Relaxed surfaces of CuSi2Al2As5 (C2)

Miller indices refer to the conventional cell with roughly a = 5.6 Å, b = 27.5 Å, c = 5.6 Å, beta = 90.1°. A slab's termination, or an adsorbate's site, needn't be the most stable one. Unless it was free, the lattice is the bulk crystal's, which may come from another functional.

A (150) slab (12 Al, 30 As, 6 Cu and 12 Si atoms), relaxed in r2SCAN with the first 20 atoms held:
60
Lattice="5.5957 0 0 -0.0178 19.5719 0 0 0 24.0925" pbc="T T F"
Cu 5.581 7.926 11.045
As 1.363 9.86 10.984
As 1.36 13.904 11.047
Si 5.589 0.144 11.092
As 1.432 2.025 11.081
Al 5.585 4.035 11.068
As 1.418 6.038 11.075
Al 5.578 11.849 11.053
Si 5.574 15.834 11.125
As 1.354 17.771 11.186
Al 2.784 9.805 12.948
As 4.15 0.109 12.973
Si 2.791 2.069 13.042
Si 2.787 5.958 13.016
As 4.204 7.841 12.978
As 4.156 4.016 13.071
As 4.2 11.816 13.108
Al 2.78 13.846 13.076
As 4.199 15.87 13.062
Cu 2.777 17.752 13.068
As 1.319 2.143 6.618
As 1.549 13.97 6.775
As 1.606 17.977 6.966
As 1.534 5.878 7.141
As 1.438 9.951 7.075
Cu 0.432 12.061 7.573
Al 0.489 15.896 7.606
Al 0.373 7.942 7.826
Si 0.644 0.331 7.864
Si 0.513 3.891 7.896
Cu 2.325 2.112 8.865
Al 2.677 13.791 8.893
Si 2.694 9.958 9.028
As 4.176 11.822 9.025
As 4.076 3.911 9.112
Si 2.812 5.98 9.131
Al 2.827 17.851 9.104
As 4.24 0.371 9.157
As 4.042 7.973 9.216
As 4.203 15.795 9.195
As 1.3 5.81 14.924
As 1.242 17.647 14.881
Al 0.035 0.174 14.965
As 1.444 2.204 14.956
As 1.33 9.926 14.954
Si 5.536 15.652 15.024
Al 5.529 7.871 15.084
Si 5.524 11.877 15.118
As 1.376 13.782 15.12
Cu 5.246 3.897 15.203
Si 3.182 17.766 16.032
Si 3.406 2.254 16.274
Al 3.198 5.853 16.469
Al 3.232 9.891 16.512
Cu 3.256 13.829 16.488
As 4.25 15.914 16.942
As 4.208 0.134 16.969
As 4.422 11.89 17.145
As 4.32 7.849 17.219
As 4.295 3.938 17.486

A (111) slab (12 Al, 30 As, 6 Cu and 12 Si atoms), relaxed in r2SCAN with the first 20 atoms held:
60
Lattice="7.8913 0 0 1.9642 13.8911 0 0 0 25.3254" pbc="T T F"
Si 3.946 10.939 10.984
Al 7.891 10.916 10.98
As 2.015 12.314 11.184
As 5.876 12.314 11.179
Al 1.981 2.361 11.747
Al 5.927 2.448 11.76
As 7.939 3.882 11.899
As 3.915 3.864 12.03
Si 5.927 7.947 12.55
Cu 1.981 7.972 12.553
As 3.958 9.255 12.674
As 7.896 9.238 12.798
Si 1.981 13.344 13.325
Cu 5.927 13.324 13.322
As 1.986 0.731 13.541
As 5.94 0.74 13.477
Si 3.963 4.989 14.12
Al 7.909 4.981 14.119
As 2.046 6.382 14.295
As 5.88 6.375 14.345
As 2.018 13.028 6.664
As 6.092 13.044 7.253
Al 3.901 11.885 7.651
As 3.931 4.636 7.831
Si 8.212 12.006 7.79
As 7.849 4.628 7.995
Al 1.997 3.347 8.401
Al 5.834 3.314 8.403
Si 2.001 8.428 8.482
As 8.012 9.873 8.733
As 3.913 9.802 8.891
Cu 5.997 8.819 9.08
Cu 9.772 13.576 9.085
Si 3.918 0.06 9.42
As 1.851 1.213 9.52
As 5.956 1.244 9.614
Al 3.928 5.512 10.143
Si 7.93 5.534 10.177
As 5.986 6.905 10.396
As 1.935 6.979 10.416
Al 4.011 10.175 15.008
Si 7.938 10.279 14.966
As 5.992 11.647 15.028
As 2.002 11.682 15.049
Al 5.929 1.78 15.74
Al 1.928 1.903 15.732
As 3.975 3.328 15.793
As 7.814 3.367 15.945
Si 2.094 7.518 16.454
Cu 6.117 7.072 16.667
As 7.978 8.736 16.721
Si 5.924 13.244 16.715
As 4.128 8.593 16.842
Cu 9.674 13.273 16.768
As 1.957 0.183 17.464
Si 7.644 5.2 17.459
Al 3.937 5 17.591
As 5.781 0.335 17.701
As 1.812 6.039 18.309
As 5.882 5.769 18.777

A (111) slab (12 Al, 30 As, 6 Cu and 12 Si atoms), relaxed in r2SCAN with the first 20 atoms held:
60
Lattice="7.8913 0 0 1.9642 13.8911 0 0 0 25.3254" pbc="T T F"
Si 3.946 10.939 10.984
Al 7.891 10.916 10.98
As 2.015 12.314 11.184
As 5.876 12.314 11.179
Al 1.981 2.361 11.747
Al 5.927 2.448 11.76
As 7.939 3.882 11.899
As 3.915 3.864 12.03
Si 5.927 7.947 12.55
Cu 1.981 7.972 12.553
As 3.958 9.255 12.674
As 7.896 9.238 12.798
Si 1.981 13.344 13.325
Cu 5.927 13.324 13.322
As 1.986 0.731 13.541
As 5.94 0.74 13.477
Si 3.963 4.989 14.12
Al 7.909 4.981 14.119
As 2.046 6.382 14.295
As 5.88 6.375 14.345
As 2.011 13.029 6.667
As 6.086 13.046 7.252
Al 3.895 11.886 7.653
As 3.931 4.636 7.829
Si 8.205 12.001 7.785
As 7.848 4.627 7.991
Al 1.996 3.346 8.397
Al 5.833 3.315 8.4
Si 2.001 8.421 8.458
As 8.012 9.872 8.736
As 3.909 9.804 8.893
Cu 5.994 8.822 9.082
Cu 9.771 13.578 9.087
Si 3.918 0.061 9.419
As 1.849 1.214 9.522
As 5.957 1.245 9.613
Al 3.922 5.515 10.141
Si 7.932 5.535 10.173
As 5.984 6.904 10.396
As 1.932 6.985 10.411
Al 4 10.179 14.998
Si 7.931 10.274 14.96
As 5.986 11.645 15.031
As 1.988 11.683 15.057
Al 5.94 1.784 15.734
Al 1.941 1.89 15.737
As 3.981 3.326 15.791
As 7.829 3.364 15.944
Si 2.093 7.505 16.45
Cu 6.122 7.066 16.67
As 7.98 8.727 16.717
Si 5.951 13.243 16.718
As 4.128 8.583 16.823
Cu 1.878 13.281 16.779
As 2.007 0.203 17.495
Si 7.658 5.184 17.47
Al 3.946 4.989 17.592
As 5.832 0.298 17.663
As 1.823 6.034 18.314
As 5.891 5.762 18.777

A (11-1) slab (12 Al, 30 As, 6 Cu and 12 Si atoms), relaxed in r2SCAN with the first 20 atoms held:
60
Lattice="7.9013 0 0 -1.9667 13.8908 0 0 0 25.2899" pbc="T T F"
As 1.896 8.968 10.976
As 5.971 8.967 10.983
Si -0.017 10.379 11.182
Al 3.933 10.355 11.178
As -0.058 0.457 11.747
As 3.957 0.456 11.756
Al 1.949 1.801 11.944
Al 5.9 1.889 11.957
As 3.9 6.108 12.505
As -0.001 6.092 12.616
Cu 1.949 7.413 12.749
Si 5.9 7.387 12.746
As -0.023 11.48 13.29
As 3.922 11.468 13.374
Si 1.949 12.785 13.52
Cu 5.9 12.765 13.517
As 1.875 3.039 14.075
As 5.958 3.028 14.153
Si -0.035 4.43 14.314
Al 3.916 4.422 14.313
As 5.941 9.576 6.536
As 2.138 9.338 7.026
As 3.883 0.935 7.273
Al -0.025 10.367 7.729
As -0.016 0.864 7.783
Si 4.211 10.212 7.866
Al 5.722 1.838 8.422
Al 2.094 1.929 8.428
As 3.901 6.618 8.611
As -0.186 6.786 8.586
Cu 5.743 8.28 8.658
Si 1.889 7.838 8.854
As 3.906 12.015 9.384
Cu 1.976 13.63 9.412
As 0.051 12.05 9.496
Si 5.911 13.281 9.602
As 5.825 3.602 10.149
As 1.99 3.632 10.223
Al -0.069 5.081 10.319
Si 3.927 5.048 10.351
As 5.84 8.488 14.824
As 1.995 8.318 14.926
Al 0.029 9.827 15.119
Si 3.858 9.811 15.088
As 7.841 0.019 15.654
As 1.884 13.81 15.654
Al 1.935 1.379 15.941
Al 5.819 1.324 15.952
Cu 5.847 6.61 16.175
As 0.005 5.593 16.4
As 3.849 5.553 16.55
Si 5.958 11.902 16.756
Si 1.924 6.98 16.937
Cu 2.05 11.816 16.857
As 4.05 10.618 17.285
As -0.048 10.78 17.373
Al -0.032 3.533 17.643
Si 3.851 3.551 17.664
As 5.775 2.363 18.222
As 1.997 2.294 18.281

A (11-1) slab (12 Al, 30 As, 6 Cu and 12 Si atoms), relaxed in r2SCAN with the first 20 atoms held:
60
Lattice="7.9013 0 0 -1.9667 13.8908 0 0 0 25.2899" pbc="T T F"
As 1.896 8.968 10.976
As 5.971 8.967 10.983
Si -0.017 10.379 11.182
Al 3.933 10.355 11.178
As -0.058 0.457 11.747
As 3.957 0.456 11.756
Al 1.949 1.801 11.944
Al 5.9 1.889 11.957
As 3.9 6.108 12.505
As -0.001 6.092 12.616
Cu 1.949 7.413 12.749
Si 5.9 7.387 12.746
As -0.023 11.48 13.29
As 3.922 11.468 13.374
Si 1.949 12.785 13.52
Cu 5.9 12.765 13.517
As 1.875 3.039 14.075
As 5.958 3.028 14.153
Si -0.035 4.43 14.314
Al 3.916 4.422 14.313
As 5.93 9.57 6.533
As 2.135 9.329 7.035
As 3.887 0.935 7.284
Al -0.035 10.342 7.741
As -0.012 0.866 7.781
Si 4.207 10.21 7.867
Al 5.73 1.847 8.419
Al 2.095 1.934 8.429
As -0.177 6.761 8.548
As 3.913 6.621 8.622
Cu 5.759 8.279 8.658
Si 1.887 7.823 8.86
As 3.905 12.015 9.384
Cu 1.974 13.616 9.413
As 0.049 12.044 9.492
Si 5.911 13.281 9.6
As 1.987 3.635 10.224
As 5.829 3.602 10.151
Al -0.071 5.092 10.315
Si 3.928 5.044 10.353
As 5.83 8.493 14.823
As 1.974 8.341 14.919
Al 0.005 9.848 15.144
Si 3.849 9.814 15.085
As 7.854 0.02 15.651
As 1.906 13.793 15.661
Al 5.832 1.32 15.949
Al 1.953 1.367 15.94
Cu 5.85 6.618 16.179
As 0.001 5.59 16.403
As 3.853 5.557 16.548
Si 5.93 11.901 16.757
Si 1.922 6.973 16.9
Cu 1.941 11.779 16.864
As 3.999 10.694 17.25
As -0.11 10.773 17.407
Al -0.025 3.527 17.642
Si 3.852 3.551 17.662
As 5.777 2.364 18.218
As 2.003 2.289 18.28

A (041) slab (12 Al, 30 As, 6 Cu and 12 Si atoms), relaxed in r2SCAN with the first 22 atoms held:
60
Lattice="5.5713 0 0 2.7999 17.7288 0 0 0 26.8735" pbc="T T F"
Cu 5.571 0.004 11.124
As 1.367 1.919 11.41
Si 5.575 3.859 11.593
As 1.351 5.822 11.746
Si 5.578 7.75 12.034
As 7.03 9.628 12.281
Al 5.582 11.62 12.492
As 7.051 13.603 12.706
Al 5.586 15.59 12.868
As 6.954 17.583 13.024
Si 2.789 1.755 13.306
As 4.212 3.645 13.53
Al 2.793 5.644 13.748
As 4.234 7.641 13.98
Cu 2.796 9.496 14.22
As 4.134 11.421 14.485
Si 2.8 13.379 14.667
As 4.12 15.345 14.846
Al 2.804 17.425 14.982
As 1.424 1.645 15.225
Cu 5.578 3.536 15.464
As 1.374 5.451 15.75
As 4.131 16.275 7.122
As 1.482 6.157 7.335
As 1.368 2.313 7.45
Si 0.397 0.28 8.249
As 1.696 10.003 8.206
Si 6.118 4.333 8.315
As 7.024 14.036 8.47
Al 6.07 7.906 8.65
Si 5.486 15.821 8.925
Al 5.976 11.937 8.977
As 3.993 0.076 9.321
Al 2.821 2.199 9.432
Cu 2.429 5.98 9.612
As 4.218 4.232 9.679
As 4.079 7.803 10.131
Si 2.794 9.82 10.28
As 4.097 11.796 10.509
Al 2.732 13.88 10.577
As 4.203 15.779 10.907
Si 5.591 7.369 15.913
As 6.831 9.386 16.029
Si 5.504 11.33 16.451
As 7.03 13.173 16.638
Al 5.484 15.101 16.923
As 6.997 17.119 17.005
Al 2.762 1.386 17.279
As 4.11 3.417 17.319
Al 3.119 9.434 17.55
Si 2.728 5.294 17.705
As 4.14 7.222 17.802
Cu 3.327 13.186 18.069
As 4.456 11.155 18.503
Si 3.24 16.966 18.465
Al 5.953 3.3 18.842
Cu 5.768 6.408 19.14
As 4.309 15.065 19.065
As 1.404 1.131 19.343
As 1.809 5.003 19.836

A (061) slab (24 Al, 60 As, 12 Cu and 24 Si atoms), relaxed in r2SCAN with the first 46 atoms held:
120
Lattice="11.1426 0 0 2.8071 21.6996 0 0 0 24.7772" pbc="T T F"
As 1.459 9.664 10.482
As 7.03 9.664 10.482
Si 5.578 7.775 10.616
Si 11.15 7.775 10.616
As 1.351 5.828 10.719
As 6.923 5.828 10.719
Si 5.575 3.874 10.962
Si 11.146 3.874 10.962
As 1.367 1.937 11.17
As 6.938 1.937 11.17
Cu 0 0.003 11.273
Cu 5.571 0.003 11.273
As 4.224 19.802 11.417
As 9.796 19.802 11.417
Al 2.804 17.844 11.569
Al 8.375 17.844 11.569
As 4.12 15.779 11.852
As 9.691 15.779 11.852
Si 2.8 13.817 12.07
Si 8.371 13.817 12.07
As 4.134 11.862 12.283
As 9.705 11.862 12.283
Cu 2.796 9.923 12.409
Cu 8.368 9.923 12.409
As 4.234 8.057 12.545
As 9.805 8.057 12.545
Al 2.793 6.054 12.717
Al 8.364 6.054 12.717
As 4.212 4.052 12.903
As 9.783 4.052 12.903
Si 2.789 2.155 13.061
Si 8.361 2.155 13.061
As 4.154 0.236 13.165
As 9.725 0.236 13.165
Al 5.593 19.952 13.41
Al 11.164 19.952 13.41
As 7.058 17.973 13.649
As 12.63 17.973 13.649
Al 5.589 15.987 13.836
Al 11.16 15.987 13.836
As 7.038 13.993 14.028
As 12.609 13.993 14.028
Si 5.586 12.104 14.161
Si 11.157 12.104 14.161
As 1.359 10.157 14.265
As 6.93 10.157 14.265
As 1.432 1.579 7.216
As 6.31 1.977 7.6
As 4.4 15.372 7.569
As 9.967 15.49 7.569
As 4.217 19.466 7.564
As 9.783 19.624 7.556
Si 0.962 3.795 7.877
As 4.303 11.321 8.169
As 9.856 11.485 8.152
Cu 3.28 17.369 8.213
Cu 8.868 17.499 8.199
Si 3.187 21.43 8.281
Si 8.673 21.498 8.422
Al 3.268 13.539 8.508
Al 8.814 13.679 8.508
As 9.981 7.71 8.581
As 4.2 7.41 8.693
As 4.631 3.529 8.804
Cu 2.606 5.282 8.763
As 9.929 3.845 8.944
Al 8.297 1.965 9.13
Si 3.244 9.461 9.069
Si 8.844 9.642 9.079
Al 2.865 1.874 9.21
Cu 8.774 5.868 9.319
As 12.364 21.552 9.413
Si 5.52 19.418 9.492
Si 11.109 19.511 9.472
As 6.962 17.581 9.588
As 12.523 17.63 9.591
As 6.742 21.423 9.565
Al 5.446 15.661 9.715
Al 11.041 15.688 9.711
As 6.995 13.697 10.134
As 12.586 13.698 10.117
Al 5.582 11.669 10.256
Al 11.153 11.691 10.256
Si 5.68 8.167 14.484
Si 11.252 8.164 14.479
As 1.392 6.129 14.71
As 6.973 6.147 14.722
As 1.323 2.48 14.971
As 6.915 2.53 14.981
Cu 5.26 4.44 15.059
Cu 10.819 4.414 15.056
Al 11.067 0.44 15.242
Al 5.458 0.554 15.241
As 9.639 20.219 15.311
As 4.048 20.023 15.416
Cu 3.267 13.952 15.514
Al 3.329 10.245 15.649
Si 2.773 17.974 15.643
Si 8.511 18.165 15.567
Al 8.869 10.352 15.683
Si 3.39 6.123 16
Si 8.957 6.16 16.023
Cu 8.292 14.537 15.995
As 4.269 16.04 15.968
As 10.105 16.452 16.031
As 9.917 12.462 16.152
As 4.588 12.185 16.267
As 4.42 8.194 16.481
As 9.996 8.259 16.47
Al 3.133 2.5 16.574
Al 8.739 2.495 16.575
Al 5.998 20.209 16.844
Al 11.526 20.196 16.801
Si 6.539 16.014 16.879
As 4.263 4.498 17.314
As 9.85 4.519 17.318
As 12.079 17.813 17.256
As 9.902 0.517 17.422
As 4.309 0.564 17.426
As 7.246 18.217 17.552
